Relaxed structures: I-42d AgGaSe2(101) on Cmc21 Cs2Se3(110)

3 cells of AgGaSe2(101) on 2 of Cs2Se3(110), with [11-1] along [1-10]; the film is strained by +3.6% and −1.6% in the plane and −0.7% along its normal. The learned potential PET-MAD placed the film on the substrate, for up to three pairs of terminations. DFT then relaxed up to 6 Å on each side of the interface, with the rest of the substrate held and the rest of the film rigid, and the same atoms of each slab alone.

The interface (30 Ag, 32 Cs, 30 Ga and 108 Se atoms), relaxed in r2SCAN+rVV10:
200
Lattice="6.986 0 0 0 16.3369 0 0 0 64.8" pbc="T T F"
Se 1.18 1.187 6.533
Se 1.18 9.355 6.533
Cs 4.712 0.166 6.597
Cs 4.712 8.334 6.597
Se 6.866 2.558 7.959
Se 6.866 10.727 7.959
Cs 1.022 6.276 8.619
Cs 1.022 14.445 8.619
Se 4.54 5.402 8.843
Se 4.54 13.571 8.843
Se 6.275 1.204 9.82
Se 6.275 9.372 9.82
Cs 2.842 2.294 9.859
Cs 2.842 10.462 9.859
Se 3.899 6.759 10.7
Se 3.899 14.927 10.7
Se 2.385 5.374 11.93
Se 2.385 13.543 11.93
Cs 5.897 4.11 12.079
Cs 5.897 12.279 12.079
Cs 0.321 0.026 13.056
Cs 0.321 8.195 13.056
Se 3.833 1.29 13.205
Se 3.833 9.459 13.205
Se 2.332 2.663 14.448
Se 2.332 10.831 14.448
Cs 3.43 6.387 15.209
Cs 3.43 14.555 15.209
Se 6.979 5.374 15.384
Se 6.979 13.543 15.384
Se 1.695 1.29 16.291
Se 1.695 9.459 16.291
Cs 5.244 2.303 16.465
Cs 5.244 10.471 16.465
Se 6.343 6.747 17.226
Se 6.343 14.915 17.226
Se 4.842 5.374 18.47
Se 4.842 13.543 18.47
Cs 1.368 4.11 18.619
Cs 1.368 12.279 18.619
Cs 2.778 0.026 19.595
Cs 2.778 8.195 19.595
Se 6.289 1.29 19.744
Se 6.289 9.459 19.744
Se 4.789 2.663 20.988
Se 4.789 10.831 20.988
Cs 5.887 6.387 21.749
Cs 5.887 14.555 21.749
Se 2.45 5.374 21.924
Se 2.45 13.543 21.924
Se 4.152 1.29 22.83
Se 4.152 9.459 22.83
Cs 0.715 2.303 23.005
Cs 0.715 10.471 23.005
Se 1.813 6.747 23.766
Se 1.813 14.915 23.766
Se 0.313 5.374 25.01
Se 0.313 13.543 25.01
Cs 3.824 4.11 25.159
Cs 3.824 12.279 25.159
Cs 5.234 0.026 26.135
Cs 5.234 8.195 26.135
Se 1.76 1.29 26.284
Se 1.76 9.459 26.284
Se 0.278 2.694 27.513
Se 0.231 10.813 27.535
Se 4.773 13.445 28.252
Cs 1.293 14.565 28.263
Cs 1.254 6.44 28.374
Se 4.743 5.249 28.453
Se 6.503 1.232 29.242
Se 6.491 9.443 29.358
Cs 3.039 2.06 29.79
Se 4.375 15.059 29.946
Cs 2.995 10.43 29.954
Se 4.394 6.712 30.25
Cs 6.436 12.599 31.205
Cs 6.627 4.026 31.326
Se 2.97 13.958 31.515
Se 3.3 5.283 31.894
Se 6.545 6.969 33.252
Se 4.494 1.127 33.398
Se 1.952 11.878 33.701
Ga 4.357 6.249 33.88
Se 3.007 8.235 34.322
Se 0.937 2.691 34.398
Ga 2.437 0.851 34.462
Se 5.53 13.547 34.519
Ga 0.014 11.729 35.016
Ga 5.595 2.391 35.124
Ga 0.819 7.693 35.116
Ga 3.257 13.196 35.184
Se 4.482 4.512 35.625
Se 1.98 15.257 35.706
Se 6.42 9.646 35.873
Ag 2.024 4.04 36.448
Ag 3.791 9.425 36.457
Ag 6.405 15.019 36.526
Se 5.446 1.007 37.126
Se 0.858 6.31 37.133
Se 3.09 11.84 37.197
Ag 0.593 11.084 37.713
Ag 2.984 0.227 37.774
Ag 5.368 5.708 37.815
Se 1.794 2.453 38.583
Se 4.123 7.898 38.583
Se 6.452 13.344 38.583
Ga 6.485 1.895 39.108
Ga 1.827 7.34 39.108
Ga 4.156 12.786 39.108
Se 5.239 3.899 39.745
Se 0.582 9.344 39.745
Se 2.911 14.79 39.745
Ga 2.928 3.58 40.393
Ga 5.256 9.025 40.393
Ga 0.599 14.471 40.393
Se 6.472 0.252 40.886
Se 1.814 5.698 40.886
Se 4.143 11.143 40.886
Ag 6.325 5.306 41.712
Ag 1.667 10.751 41.712
Ag 3.996 16.197 41.712
Se 2.845 2.149 42.343
Se 5.173 7.595 42.343
Se 0.516 13.04 42.343
Ag 0.383 1.509 43.037
Ag 2.712 6.954 43.037
Ag 5.041 12.4 43.037
Se 6.106 3.703 43.796
Se 1.449 9.149 43.796
Se 3.778 14.595 43.796
Ga 3.811 3.145 44.321
Ga 6.139 8.591 44.321
Ga 1.482 14.037 44.321
Se 2.566 5.149 44.957
Se 4.894 10.595 44.957
Se 0.237 16.041 44.957
Ga 0.254 4.83 45.606
Ga 2.582 10.276 45.606
Ga 4.911 15.722 45.606
Se 3.798 1.503 46.098
Se 6.126 6.948 46.098
Se 1.469 12.394 46.098
Ag 1.322 1.111 46.925
Ag 3.651 6.556 46.925
Ag 5.979 12.002 46.925
Se 0.171 3.4 47.556
Se 2.499 8.846 47.556
Se 4.828 14.291 47.556
Ag 4.695 2.759 48.25
Ag 0.038 8.205 48.25
Ag 2.367 13.651 48.25
Se 3.432 4.954 49.008
Se 5.761 10.4 49.008
Se 1.104 15.845 49.008
Ga 1.137 4.396 49.533
Ga 3.466 9.841 49.533
Ga 5.794 15.287 49.533
Se 4.549 0.954 50.17
Se 6.878 6.4 50.17
Se 2.22 11.845 50.17
Ga 2.237 0.635 50.818
Ga 4.566 6.081 50.818
Ga 6.894 11.527 50.818
Se 1.124 2.753 51.31
Se 3.452 8.199 51.31
Se 5.781 13.644 51.31
Ag 5.634 2.361 52.137
Ag 0.977 7.807 52.137
Ag 3.305 13.253 52.137
Se 4.482 4.651 52.768
Se 6.811 10.096 52.768
Se 2.154 15.542 52.768
Ag 2.022 4.01 53.462
Ag 4.35 9.456 53.462
Ag 6.679 14.901 53.462
Se 5.452 0.747 54.217
Se 0.795 6.193 54.217
Se 3.123 11.638 54.217
Ga 3.17 0.166 54.736
Ga 5.499 5.612 54.736
Ga 0.841 11.058 54.736
Se 1.906 2.175 55.353
Se 4.234 7.62 55.353
Se 6.563 13.066 55.353
Ga 6.598 1.775 56.108
Ga 1.941 7.22 56.108
Ga 4.27 12.666 56.108
Se 5.312 3.885 56.451
Se 0.655 9.331 56.451
Se 2.983 14.777 56.451
Ag 2.662 4.082 56.942
Ag 4.991 9.528 56.942
Ag 0.333 14.973 56.942
Ag 0.073 5.073 57.72
Ag 2.402 10.519 57.72
Ag 4.731 15.964 57.72
Se 6.817 0.8 58.263
Se 2.16 6.245 58.263
Se 4.488 11.691 58.263

The strained slab of I-42d AgGaSe2(101) alone (30 Ag, 30 Ga and 60 Se atoms), relaxed in r2SCAN+rVV10:
120
Lattice="6.986 0 0 0 16.3369 0 0 0 38.4" pbc="T T F"
Se 4.334 1.195 6.804
Se 6.662 6.641 6.805
Se 2.007 12.085 6.803
Se 0.803 2.739 7.67
Se 3.132 8.187 7.67
Se 5.46 13.629 7.67
Ga 2.322 0.935 7.928
Ga 4.649 6.381 7.928
Ga 6.98 11.826 7.928
Ga 5.562 2.319 8.494
Ga 0.906 7.765 8.494
Ga 3.233 13.21 8.493
Se 4.27 4.376 9.101
Se 6.6 9.822 9.101
Se 1.942 15.267 9.101
Ag 1.701 4.01 9.789
Ag 4.031 9.457 9.789
Ag 6.358 14.901 9.789
Se 5.465 0.938 10.494
Se 0.808 6.384 10.493
Se 3.137 11.83 10.493
Ag 2.993 0.242 11.132
Ag 5.322 5.688 11.132
Ag 0.665 11.134 11.133
Se 1.773 2.453 11.936
Se 4.102 7.898 11.936
Se 6.431 13.344 11.936
Ga 6.463 1.895 12.461
Ga 1.806 7.34 12.461
Ga 4.135 12.786 12.461
Se 5.218 3.899 13.097
Se 0.561 9.344 13.097
Se 2.89 14.79 13.097
Ga 2.906 3.58 13.746
Ga 5.235 9.025 13.746
Ga 0.578 14.471 13.746
Se 6.45 0.252 14.238
Se 1.793 5.698 14.238
Se 4.122 11.143 14.238
Ag 6.303 5.306 15.065
Ag 1.646 10.751 15.065
Ag 3.975 16.197 15.065
Se 2.823 2.149 15.696
Se 5.152 7.595 15.696
Se 0.495 13.04 15.696
Ag 0.362 1.509 16.39
Ag 2.691 6.954 16.39
Ag 5.019 12.4 16.39
Se 6.085 3.703 17.148
Se 1.428 9.149 17.148
Se 3.756 14.595 17.148
Ga 3.79 3.145 17.673
Ga 6.118 8.591 17.673
Ga 1.461 14.037 17.673
Se 2.544 5.149 18.31
Se 4.873 10.595 18.31
Se 0.216 16.041 18.31
Ga 0.233 4.83 18.958
Ga 2.561 10.276 18.958
Ga 4.89 15.722 18.958
Se 3.776 1.503 19.451
Se 6.105 6.948 19.451
Se 1.448 12.394 19.451
Ag 1.301 1.111 20.277
Ag 3.63 6.556 20.277
Ag 5.958 12.002 20.277
Se 0.149 3.4 20.908
Se 2.478 8.846 20.908
Se 4.807 14.291 20.908
Ag 4.674 2.759 21.602
Ag 0.017 8.205 21.602
Ag 2.346 13.651 21.602
Se 3.411 4.954 22.36
Se 5.74 10.4 22.36
Se 1.083 15.845 22.36
Ga 1.116 4.396 22.886
Ga 3.444 9.841 22.886
Ga 5.773 15.287 22.886
Se 4.528 0.954 23.522
Se 6.856 6.4 23.522
Se 2.199 11.845 23.522
Ga 2.216 0.635 24.17
Ga 4.545 6.081 24.17
Ga 6.873 11.527 24.17
Se 1.103 2.753 24.663
Se 3.431 8.199 24.663
Se 5.76 13.644 24.663
Ag 5.613 2.361 25.489
Ag 0.956 7.807 25.489
Ag 3.284 13.253 25.489
Se 4.461 4.651 26.121
Se 6.79 10.096 26.121
Se 2.133 15.542 26.121
Ag 2 4.01 26.814
Ag 4.329 9.456 26.814
Ag 6.658 14.901 26.814
Se 5.431 0.747 27.569
Se 0.773 6.193 27.569
Se 3.102 11.638 27.569
Ga 3.149 0.166 28.089
Ga 5.478 5.612 28.089
Ga 0.82 11.058 28.089
Se 1.885 2.175 28.706
Se 4.213 7.62 28.706
Se 6.542 13.066 28.706
Ga 6.577 1.775 29.461
Ga 1.92 7.22 29.461
Ga 4.249 12.666 29.461
Se 5.291 3.885 29.803
Se 0.634 9.331 29.803
Se 2.962 14.777 29.803
Ag 2.641 4.082 30.294
Ag 4.97 9.528 30.294
Ag 0.312 14.973 30.294
Ag 0.052 5.073 31.072
Ag 2.381 10.519 31.072
Ag 4.709 15.964 31.072
Se 6.796 0.8 31.616
Se 2.138 6.245 31.616
Se 4.467 11.691 31.616

The interface (30 Ag, 32 Cs, 30 Ga and 108 Se atoms), relaxed in r2SCAN+rVV10:
200
Lattice="6.986 0 0 0 16.3369 0 0 0 64.8" pbc="T T F"
Se 1.18 1.187 6.611
Se 1.18 9.355 6.611
Cs 4.712 0.166 6.676
Cs 4.712 8.334 6.676
Se 6.866 2.558 8.038
Se 6.866 10.727 8.038
Cs 1.022 6.276 8.698
Cs 1.022 14.445 8.698
Se 4.54 5.402 8.922
Se 4.54 13.571 8.922
Se 6.275 1.204 9.898
Cs 2.842 2.294 9.938
Se 6.275 9.372 9.898
Cs 2.842 10.462 9.938
Se 3.899 6.759 10.779
Se 3.899 14.927 10.779
Se 2.385 5.374 12.009
Se 2.385 13.543 12.009
Cs 5.897 4.11 12.158
Cs 5.897 12.279 12.158
Cs 0.321 0.026 13.134
Cs 0.321 8.195 13.134
Se 3.833 1.29 13.283
Se 3.833 9.459 13.283
Se 2.332 2.663 14.527
Se 2.332 10.831 14.527
Cs 3.43 6.387 15.288
Cs 3.43 14.555 15.288
Se 6.979 5.374 15.463
Se 6.979 13.543 15.463
Se 1.695 1.29 16.369
Se 1.695 9.459 16.369
Cs 5.244 2.303 16.544
Cs 5.244 10.471 16.544
Se 6.343 6.747 17.305
Se 6.343 14.915 17.305
Se 4.842 5.374 18.549
Se 4.842 13.543 18.549
Cs 1.368 4.11 18.698
Cs 1.368 12.279 18.698
Cs 2.778 0.026 19.674
Cs 2.778 8.195 19.674
Se 6.289 1.29 19.823
Se 6.289 9.459 19.823
Se 4.789 2.663 21.067
Se 4.789 10.831 21.067
Cs 5.887 6.387 21.828
Cs 5.887 14.555 21.828
Se 2.45 5.374 22.002
Se 2.45 13.543 22.002
Se 4.152 1.29 22.909
Se 4.152 9.459 22.909
Cs 0.715 2.303 23.084
Cs 0.715 10.471 23.084
Se 1.813 6.747 23.845
Se 1.813 14.915 23.845
Se 0.313 5.374 25.088
Se 0.313 13.543 25.088
Cs 3.824 4.11 25.237
Cs 3.824 12.279 25.237
Cs 5.234 0.026 26.214
Cs 5.234 8.195 26.214
Se 1.76 1.29 26.363
Se 1.76 9.459 26.363
Se 0.258 10.939 27.459
Se 0.26 2.685 27.606
Se 4.674 13.408 28.446
Cs 1.14 14.584 28.361
Cs 1.274 6.426 28.495
Se 4.686 5.129 28.612
Se 6.523 9.557 29.262
Se 6.468 1.344 29.429
Se 4.679 7.166 29.827
Cs 2.955 10.287 29.825
Cs 2.95 1.981 29.955
Se 4.094 14.72 30.309
Se 2.439 13.454 31.467
Cs 6.243 12.209 31.573
Cs 6.196 4.296 31.676
Se 3.301 6.895 31.849
Ag 5.279 7.655 33.249
Se 2.511 4.049 33.471
Se 0.24 9.266 33.479
Ag 3.671 12.9 33.695
Se 5.01 15.196 33.651
Ag 2.076 1.74 34.097
Ag 2.661 8.482 34.128
Ag 6.789 13.962 34.917
Ag 4.542 3.33 34.994
Se 3.989 10.717 35.049
Se 6.21 5.416 35.066
Se 1.624 15.988 35.292
Ga 6.328 10.01 35.514
Ga 1.532 4.776 35.554
Ga 4.015 15.592 35.724
Se 2.781 6.795 36.217
Se 0.558 12.015 36.298
Se 5.137 1.315 36.462
Ga 5.08 6.442 36.939
Ga 2.903 11.824 36.911
Ga 0.489 1 36.967
Se 1.514 3.163 37.402
Se 6.187 8.537 37.441
Se 3.954 13.932 37.506
Ag 1.7 8.14 38.231
Ag 6.477 13.547 38.184
Ag 3.94 2.775 38.309
Se 5.172 4.992 38.895
Se 2.843 10.438 38.895
Se 0.515 15.884 38.895
Ag 0.647 4.352 39.589
Ag 5.304 9.797 39.589
Ag 2.976 15.243 39.589
Se 4.239 1.101 40.347
Se 1.91 6.546 40.347
Se 6.567 11.992 40.347
Ga 6.534 0.543 40.872
Ga 4.206 5.988 40.872
Ga 1.877 11.434 40.872
Se 0.794 2.547 41.509
Se 5.451 7.992 41.509
Se 3.122 13.438 41.509
Ga 3.106 2.228 42.157
Ga 0.777 7.673 42.157
Ga 5.434 13.119 42.157
Se 4.219 4.346 42.65
Se 1.89 9.791 42.65
Se 6.548 15.237 42.65
Ag 6.694 3.954 43.476
Ag 4.366 9.399 43.476
Ag 2.037 14.845 43.476
Se 3.189 0.797 44.107
Se 0.86 6.243 44.107
Se 5.517 11.689 44.107
Ag 5.65 0.157 44.801
Ag 3.321 5.602 44.801
Ag 0.992 11.048 44.801
Se 6.913 2.352 45.56
Se 4.584 7.797 45.56
Se 2.256 13.243 45.56
Ga 2.222 1.793 46.085
Ga 6.88 7.239 46.085
Ga 4.551 12.685 46.085
Se 3.468 3.797 46.721
Se 1.139 9.243 46.721
Se 5.796 14.689 46.721
Ga 5.779 3.478 47.37
Ga 3.451 8.924 47.37
Ga 1.122 14.37 47.37
Se 2.236 0.151 47.862
Se 6.893 5.596 47.862
Se 4.564 11.042 47.862
Ag 2.382 5.204 48.689
Ag 0.054 10.65 48.689
Ag 4.711 16.096 48.689
Se 5.863 2.048 49.32
Se 3.534 7.494 49.32
Se 1.205 12.939 49.32
Ag 1.338 1.407 50.014
Ag 5.995 6.853 50.014
Ag 3.666 12.299 50.014
Se 2.601 3.602 50.772
Se 0.272 9.048 50.772
Se 4.929 14.493 50.772
Ga 4.896 3.044 51.297
Ga 2.568 8.49 51.297
Ga 0.239 13.935 51.297
Se 6.142 5.048 51.934
Se 3.813 10.494 51.934
Se 1.484 15.939 51.934
Ga 1.468 4.729 52.582
Ga 6.125 10.175 52.582
Ga 3.796 15.62 52.582
Se 4.909 1.401 53.074
Se 2.581 6.847 53.074
Se 0.252 12.293 53.074
Ag 0.407 1.048 53.91
Ag 5.064 6.494 53.91
Ag 2.735 11.94 53.91
Se 1.557 3.319 54.536
Se 6.214 8.764 54.536
Se 3.885 14.21 54.536
Ag 3.929 2.397 55.335
Ag 1.6 7.843 55.335
Ag 6.257 13.288 55.335
Se 5.191 4.697 55.855
Se 2.863 10.143 55.855
Se 0.534 15.588 55.855
Ga 0.548 4.269 56.539
Ga 5.205 9.714 56.539
Ga 2.877 15.16 56.539
Ga 6.327 0.879 57.088
Ga 3.998 6.324 57.088
Ga 1.669 11.77 57.088
Se 3.98 0.803 57.423
Se 1.651 6.249 57.423
Se 6.309 11.694 57.423
Se 0.519 2.552 58.198
Se 5.176 7.998 58.198
Se 2.848 13.444 58.198

The strained slab of I-42d AgGaSe2(101) alone (30 Ag, 30 Ga and 60 Se atoms), relaxed in r2SCAN+rVV10:
120
Lattice="6.986 0 0 0 16.3369 0 0 0 38.4" pbc="T T F"
Se 2.505 4.19 6.82
Se 0.176 9.636 6.82
Se 4.834 15.081 6.82
Ag 1.966 1.847 7.344
Ag 6.623 7.293 7.344
Ag 4.294 12.739 7.344
Ag 4.45 3.152 8.156
Ag 2.121 8.597 8.156
Ag 6.779 14.043 8.156
Se 6.218 5.176 8.56
Se 3.889 10.622 8.56
Se 1.56 16.068 8.56
Ga 1.613 4.678 8.955
Ga 6.27 10.124 8.955
Ga 3.942 15.57 8.955
Se 5.124 1.255 9.737
Se 2.795 6.701 9.737
Se 0.466 12.146 9.737
Ga 0.476 0.978 10.339
Ga 5.133 6.424 10.339
Ga 2.805 11.869 10.339
Se 1.552 3.1 10.825
Se 6.209 8.546 10.825
Se 3.88 13.991 10.825
Ag 4.022 2.715 11.655
Ag 1.693 8.161 11.655
Ag 6.351 13.606 11.655
Se 5.176 4.987 12.29
Se 2.847 10.433 12.29
Se 0.518 15.879 12.29
Ag 0.651 4.347 12.984
Ag 5.308 9.792 12.984
Ag 2.979 15.238 12.984
Se 4.242 1.096 13.743
Se 1.914 6.541 13.743
Se 6.571 11.987 13.743
Ga 6.538 0.538 14.268
Ga 4.209 5.983 14.268
Ga 1.881 11.429 14.268
Se 0.797 2.542 14.904
Se 5.455 7.987 14.904
Se 3.126 13.433 14.904
Ga 3.109 2.223 15.553
Ga 0.78 7.668 15.553
Ga 5.438 13.114 15.553
Se 4.222 4.341 16.045
Se 1.894 9.786 16.045
Se 6.551 15.232 16.045
Ag 6.698 3.949 16.872
Ag 4.369 9.394 16.872
Ag 2.041 14.84 16.872
Se 3.192 0.792 17.503
Se 0.864 6.238 17.503
Se 5.521 11.684 17.503
Ag 5.653 0.152 18.197
Ag 3.325 5.597 18.197
Ag 0.996 11.043 18.197
Se 6.916 2.346 18.955
Se 4.588 7.792 18.955
Se 2.259 13.238 18.955
Ga 2.226 1.788 19.48
Ga 6.883 7.234 19.48
Ga 4.555 12.68 19.48
Se 3.471 3.792 20.117
Se 1.143 9.238 20.117
Se 5.8 14.684 20.117
Ga 5.783 3.473 20.765
Ga 3.454 8.919 20.765
Ga 1.126 14.365 20.765
Se 2.239 0.146 21.258
Se 6.896 5.591 21.258
Se 4.568 11.037 21.258
Ag 2.386 5.199 22.084
Ag 0.057 10.645 22.084
Ag 4.715 16.091 22.084
Se 5.866 2.043 22.715
Se 3.538 7.488 22.715
Se 1.209 12.934 22.715
Ag 1.341 1.402 23.409
Ag 5.999 6.848 23.409
Ag 3.67 12.294 23.409
Se 2.604 3.597 24.167
Se 0.276 9.043 24.167
Se 4.933 14.488 24.167
Ga 4.9 3.039 24.692
Ga 2.571 8.485 24.692
Ga 0.243 13.93 24.692
Se 6.145 5.043 25.329
Se 3.816 10.489 25.329
Se 1.488 15.934 25.329
Ga 1.471 4.724 25.977
Ga 6.128 10.17 25.977
Ga 3.8 15.615 25.977
Se 4.913 1.396 26.47
Se 2.584 6.842 26.47
Se 0.256 12.287 26.47
Ag 0.41 1.043 27.305
Ag 5.068 6.489 27.305
Ag 2.739 11.935 27.305
Se 1.56 3.314 27.931
Se 6.218 8.759 27.931
Se 3.889 14.205 27.931
Ag 3.932 2.392 28.73
Ag 1.604 7.838 28.73
Ag 6.261 13.283 28.73
Se 5.195 4.692 29.25
Se 2.866 10.138 29.25
Se 0.537 15.583 29.25
Ga 0.551 4.263 29.935
Ga 5.209 9.709 29.935
Ga 2.88 15.155 29.935
Ga 6.33 0.874 30.484
Ga 4.002 6.319 30.484
Ga 1.673 11.765 30.484
Se 3.983 0.798 30.818
Se 1.655 6.244 30.818
Se 6.312 11.689 30.818
Se 0.523 2.547 31.593
Se 5.18 7.993 31.593
Se 2.851 13.438 31.593
